Relaxed structures: P21/c Pt5Se4(001) on F-43m GaN(100)

2 cells of Pt5Se4(001) on 6 of GaN(100), with [010] along [001]; the film is strained by +2.1% and −3.0% in the plane and +0.9% along its normal. The learned potential PET-MAD placed the film on the substrate, for up to three pairs of terminations. DFT then relaxed up to 6 Å on each side of the interface, with the rest of the substrate held and the rest of the film rigid, and the same atoms of each slab alone.

The interface (54 Ga, 54 N, 30 Pt and 24 Se atoms), relaxed in r2SCAN+rVV10:
162
Lattice="3.1795 3.1795 0 -9.5386 9.5386 0 0 0 50.4" pbc="T T F"
N -0.064 1.591 7.185
N -3.243 4.771 7.185
N -6.423 7.95 7.185
Ga 0.005 0.264 8.396
Ga 0.005 2.916 8.401
Ga -3.174 3.443 8.396
Ga -3.174 6.096 8.401
Ga -6.354 6.623 8.396
Ga -6.354 9.275 8.401
N -1.59 3.184 9.503
N 1.591 3.177 9.504
N -4.769 6.364 9.503
N -1.588 6.356 9.504
N -7.949 9.543 9.503
N -4.768 9.536 9.504
Ga -1.572 4.77 10.641
Ga 1.573 4.77 10.637
Ga -4.751 7.949 10.641
Ga -1.607 7.949 10.637
Ga -7.931 11.129 10.641
Ga -4.786 11.129 10.637
N 0 1.59 11.744
N -3.18 4.77 11.744
N -6.36 7.949 11.744
N 0.001 4.77 11.758
N -3.179 7.949 11.758
N -6.358 11.129 11.758
Ga 0 0 12.878
Ga -3.18 3.179 12.878
Ga 0 3.179 12.878
Ga -6.359 6.359 12.878
Ga -3.179 6.359 12.878
Ga -6.359 9.539 12.878
N -1.59 3.179 14.002
N 1.59 3.179 14.002
N -4.769 6.359 14.002
N -1.59 6.359 14.002
N -7.949 9.539 14.002
N -4.769 9.539 14.002
Ga -1.59 1.59 15.126
Ga 1.59 1.59 15.126
Ga -4.769 4.769 15.126
Ga -1.59 4.769 15.126
Ga -7.949 7.949 15.126
Ga -4.769 7.949 15.126
N 0 1.59 16.25
N -3.179 4.769 16.25
N 0 4.769 16.25
N -6.359 7.949 16.25
N -3.179 7.949 16.25
N -6.359 11.128 16.25
Ga 0 0 17.375
Ga -3.179 3.179 17.375
Ga 0 3.179 17.375
Ga -6.359 6.359 17.375
Ga -3.179 6.359 17.375
Ga -6.359 9.539 17.375
N -1.59 3.179 18.499
N 1.59 3.179 18.499
N -4.769 6.359 18.499
N -1.59 6.359 18.499
N -7.949 9.539 18.499
N -4.769 9.539 18.499
Ga -1.59 1.59 19.623
Ga 1.59 1.59 19.623
Ga -4.769 4.769 19.623
Ga -1.59 4.769 19.623
Ga -7.949 7.949 19.623
Ga -4.769 7.949 19.623
N 0 1.59 20.747
N -3.179 4.769 20.747
N 0 4.769 20.747
N -6.359 7.949 20.747
N -3.179 7.949 20.747
N -6.359 11.128 20.747
Ga -0.007 0.008 21.871
Ga -3.17 3.178 21.875
Ga 0.007 3.183 21.881
Ga -3.184 6.349 21.866
Ga -6.369 9.545 21.865
Ga -3.196 9.534 21.859
N -1.585 3.185 23.019
N 1.588 3.205 23.009
N -4.782 6.299 22.958
N -1.585 6.339 22.99
N -4.781 9.536 22.965
N -7.96 9.595 22.967
Ga -4.81 7.9 24.043
Ga -1.534 1.593 24.15
Ga -1.577 4.782 24.128
Ga -1.649 7.917 24.122
Ga -7.967 7.995 24.058
Ga 1.608 1.614 24.158
N -6.385 7.937 25.107
N -3.247 7.846 25.196
N -6.33 11.198 25.213
N 0.028 1.644 25.309
N -3.212 4.774 25.254
N 0.008 4.765 25.286
Ga -2.962 3.192 26.247
Ga -6.064 9.497 26.266
Ga -3.561 9.55 26.255
Ga -3.52 6.353 26.385
Ga -9.405 9.549 26.421
Ga 0.166 3.204 26.528
N -5.146 6.261 27.273
N -7.689 9.496 27.294
N -1.57 3.451 27.447
Pt 1.81 3.295 28.456
Se -2.259 6.022 28.715
Pt -2.727 8.402 28.81
Se -7.406 10.48 28.779
Se -1.611 2.471 28.975
Se -6.395 7.589 29.259
Pt -0.371 5.812 30.441
Pt 0.46 0.473 30.51
Pt -3.978 5.376 30.504
Pt 0.087 3.118 30.57
Pt -4.531 7.991 30.718
Pt -5.159 10.546 30.684
Se 1.832 3.687 32.13
Se -2.149 5.289 32.07
Se -2.653 8.504 32.149
Se -7.103 10.038 32.123
Pt -1.804 2.892 32.439
Pt -6.507 7.66 32.549
Pt -2.558 6.891 34.148
Pt -7.328 11.66 34.148
Se -0.158 2.616 34.52
Se -0.179 6.404 34.465
Se -4.927 7.385 34.52
Se -4.948 11.174 34.465
Pt -2.809 5.047 36.042
Pt -7.579 9.817 36.042
Pt -0.671 0.802 36.06
Pt -0.124 4.502 36.083
Pt -5.44 5.572 36.06
Pt -4.893 9.271 36.083
Se 1.997 2.169 37.6
Se -2.772 6.938 37.6
Se -2.755 3.145 37.664
Se -7.525 7.914 37.664
Pt -0.374 2.657 37.977
Pt -5.144 7.426 37.977
Pt -1.158 6.619 39.669
Pt -5.927 11.388 39.669
Se -0.085 1.047 39.987
Se -0.718 4.239 40.001
Se -4.854 5.817 39.987
Se -5.488 9.008 40.001
Pt -2.979 6.351 41.524
Pt -7.748 11.12 41.524
Pt -2.52 3.705 41.612
Pt 1.162 4.191 41.553
Pt -7.289 8.474 41.612
Pt -3.607 8.96 41.553
Se -1.246 6.859 43.183
Se -6.016 11.628 43.183
Pt -0.118 1.297 43.26
Se -0.574 3.669 43.257
Pt -4.887 6.066 43.26
Se -5.344 8.438 43.257

The strained slab of P21/c Pt5Se4(001) alone (30 Pt and 24 Se atoms), relaxed in r2SCAN+rVV10:
54
Lattice="3.1795 3.1795 0 -9.5386 9.5386 0 0 0 28" pbc="T T F"
Pt 1.883 3.458 6.775
Se -2.45 5.86 6.809
Pt -2.886 8.227 6.775
Se -7.22 10.629 6.809
Se -1.767 2.647 6.907
Se -6.536 7.417 6.907
Pt -0.017 3.164 8.536
Pt -4.194 5.327 8.51
Pt -0.504 5.817 8.46
Pt -4.787 7.933 8.536
Pt -8.963 10.096 8.51
Pt -5.273 10.586 8.46
Se -2.312 5.283 10.047
Se -7.082 10.053 10.047
Se 1.826 3.708 10.069
Se -2.943 8.477 10.069
Pt -1.872 2.903 10.397
Pt -6.641 7.673 10.397
Pt -2.642 6.871 12.085
Pt -7.411 11.64 12.085
Se -0.262 6.384 12.401
Se -5.032 11.153 12.401
Se -0.242 2.596 12.457
Se -5.011 7.365 12.457
Pt -0.755 0.782 13.997
Pt -0.208 4.482 14.02
Pt -2.893 5.027 13.979
Pt -5.524 5.552 13.997
Pt -4.977 9.251 14.02
Pt -7.662 9.796 13.979
Se 1.913 2.149 15.537
Se -2.856 6.918 15.537
Se -2.839 3.125 15.601
Se -7.608 7.894 15.601
Pt -0.458 2.636 15.914
Pt -5.227 7.406 15.914
Pt -1.242 6.599 17.606
Pt -6.011 11.368 17.606
Se -0.169 1.027 17.924
Se -0.802 4.219 17.937
Se -4.938 5.796 17.924
Se -5.572 8.988 17.937
Pt -2.604 3.684 19.548
Pt 1.078 4.171 19.489
Pt -3.063 6.33 19.461
Pt -7.373 8.454 19.548
Pt -3.691 8.94 19.489
Pt -7.832 11.1 19.461
Se -1.33 6.839 21.119
Se -6.099 11.608 21.119
Pt -0.201 1.277 21.197
Se -0.658 3.649 21.193
Pt -4.971 6.046 21.197
Se -5.428 8.418 21.193

The interface (54 Ga, 54 N, 30 Pt and 24 Se atoms), relaxed in r2SCAN+rVV10:
162
Lattice="3.1795 3.1795 0 -9.5386 9.5386 0 0 0 50.4" pbc="T T F"
Ga -1.588 4.769 7.453
Ga -4.768 7.948 7.453
Ga -7.947 11.128 7.453
N -0.079 1.592 8.014
N -3.258 4.771 8.014
N 0.078 4.771 8.021
N -6.438 7.951 8.014
N -3.102 7.95 8.021
N -6.281 11.13 8.021
Ga -0.001 0.003 9.147
Ga -3.18 3.183 9.147
Ga 0.001 3.18 9.147
Ga -6.36 6.362 9.147
Ga -3.178 6.359 9.147
Ga -6.358 9.539 9.147
N -1.589 3.177 10.275
N 1.59 3.185 10.276
N -4.769 6.356 10.275
N -1.59 6.364 10.276
N -7.949 9.536 10.275
N -4.769 9.544 10.276
Ga -1.589 1.591 11.397
Ga 1.59 1.591 11.397
Ga -4.768 4.77 11.397
Ga -1.589 4.771 11.397
Ga -7.948 7.95 11.397
Ga -4.769 7.95 11.397
N 0 1.59 12.516
N -3.179 4.769 12.516
N 0 4.769 12.516
N -6.359 7.949 12.516
N -3.179 7.949 12.516
N -6.359 11.128 12.516
Ga 0 0 13.64
Ga -3.18 3.179 13.64
Ga 0 3.179 13.64
Ga -6.359 6.359 13.64
Ga -3.179 6.359 13.64
Ga -6.359 9.539 13.64
N -1.59 3.179 14.764
N 1.59 3.179 14.764
N -4.769 6.359 14.764
N -1.59 6.359 14.764
N -7.949 9.539 14.764
N -4.769 9.539 14.764
Ga -1.59 1.59 15.888
Ga 1.59 1.59 15.888
Ga -4.769 4.769 15.888
Ga -1.59 4.769 15.888
Ga -7.949 7.949 15.888
Ga -4.769 7.949 15.888
N 0 1.59 17.013
N -3.179 4.769 17.013
N 0 4.769 17.013
N -6.359 7.949 17.013
N -3.179 7.949 17.013
N -6.359 11.128 17.013
Ga 0 0 18.137
Ga -3.179 3.179 18.137
Ga 0 3.179 18.137
Ga -6.359 6.359 18.137
Ga -3.179 6.359 18.137
Ga -6.359 9.539 18.137
N -1.59 3.179 19.261
N 1.59 3.179 19.261
N -4.769 6.359 19.261
N -1.59 6.359 19.261
N -7.949 9.539 19.261
N -4.769 9.539 19.261
Ga -1.59 1.59 20.385
Ga 1.59 1.59 20.385
Ga -4.769 4.769 20.385
Ga -1.59 4.769 20.385
Ga -7.949 7.949 20.385
Ga -4.769 7.949 20.385
N 0.003 1.57 21.496
N -3.188 4.797 21.492
N -0.002 4.766 21.483
N -6.363 7.966 21.52
N -3.188 7.986 21.504
N -6.357 11.119 21.514
Ga 0.017 3.17 22.589
Ga -3.232 6.397 22.611
Ga -0.024 6.37 22.576
Ga -6.353 12.703 22.636
Ga -6.372 6.388 22.66
Ga -6.359 9.545 22.671
N -1.592 3.162 23.638
N 1.581 3.166 23.742
N -1.624 6.408 23.661
N -4.787 6.413 23.796
N -4.762 9.549 23.802
N -7.971 9.56 23.78
Ga -1.634 4.777 24.7
Ga -1.614 1.619 24.805
Ga 1.569 1.608 24.928
Ga -1.6 7.946 24.857
Ga -7.963 7.973 24.937
Ga -4.775 7.991 24.995
N -0.06 4.825 25.743
N -3.152 4.672 25.829
N -6.394 11.207 25.982
N -0.121 1.631 26.085
N -6.382 7.984 26.065
N -3.105 7.977 26.143
Ga -3.132 6.245 26.713
Ga -0.127 3.334 26.765
Ga -6.418 9.625 26.902
Pt -0.821 1.12 28.364
Pt -5.685 5.959 28.395
Se -0.042 4.745 28.745
Se -4.831 9.569 28.745
Se -8.046 10.167 28.795
Se -3.331 5.536 28.978
Pt 1.974 2.479 30.329
Pt -5.421 7.764 30.316
Pt -0.645 2.979 30.361
Pt -3.359 3.551 30.419
Pt -8.114 8.304 30.361
Pt -2.81 7.33 30.464
Se -0.7 1.079 31.904
Se -0.712 4.882 31.93
Se -5.484 9.656 31.935
Se -5.46 5.961 31.957
Pt -7.865 10.146 32.229
Pt -3.086 5.423 32.298
Pt 0.884 4.603 33.954
Pt -3.885 9.372 33.954
Se 1.379 2.234 34.326
Se -2.782 3.803 34.27
Se -3.391 7.003 34.326
Se -7.551 8.572 34.27
Pt -0.959 4.352 35.847
Pt -5.729 9.121 35.847
Pt -0.435 1.721 35.866
Pt -5.204 6.49 35.866
Pt -1.505 7.037 35.889
Pt -6.274 11.806 35.889
Se 0.931 4.389 37.406
Se -3.838 9.158 37.406
Se -2.862 4.406 37.469
Se -7.631 9.175 37.469
Pt 1.419 2.018 37.783
Pt -3.35 6.787 37.783
Pt -2.567 2.823 39.475
Pt -7.336 7.593 39.475
Se -0.19 2.307 39.793
Se -1.768 6.443 39.806
Se -4.959 7.076 39.793
Se -6.537 11.212 39.806
Pt 0.344 4.182 41.33
Pt -4.426 8.951 41.33
Pt -0.226 0.374 41.358
Pt -2.302 4.641 41.417
Pt -4.995 5.144 41.358
Pt -7.071 9.41 41.417
Se -2.327 2.735 42.988
Se -7.097 7.504 42.988
Pt 0.059 2.274 43.065
Se -2.338 6.587 43.062
Pt -4.71 7.043 43.065
Se -7.107 11.356 43.062
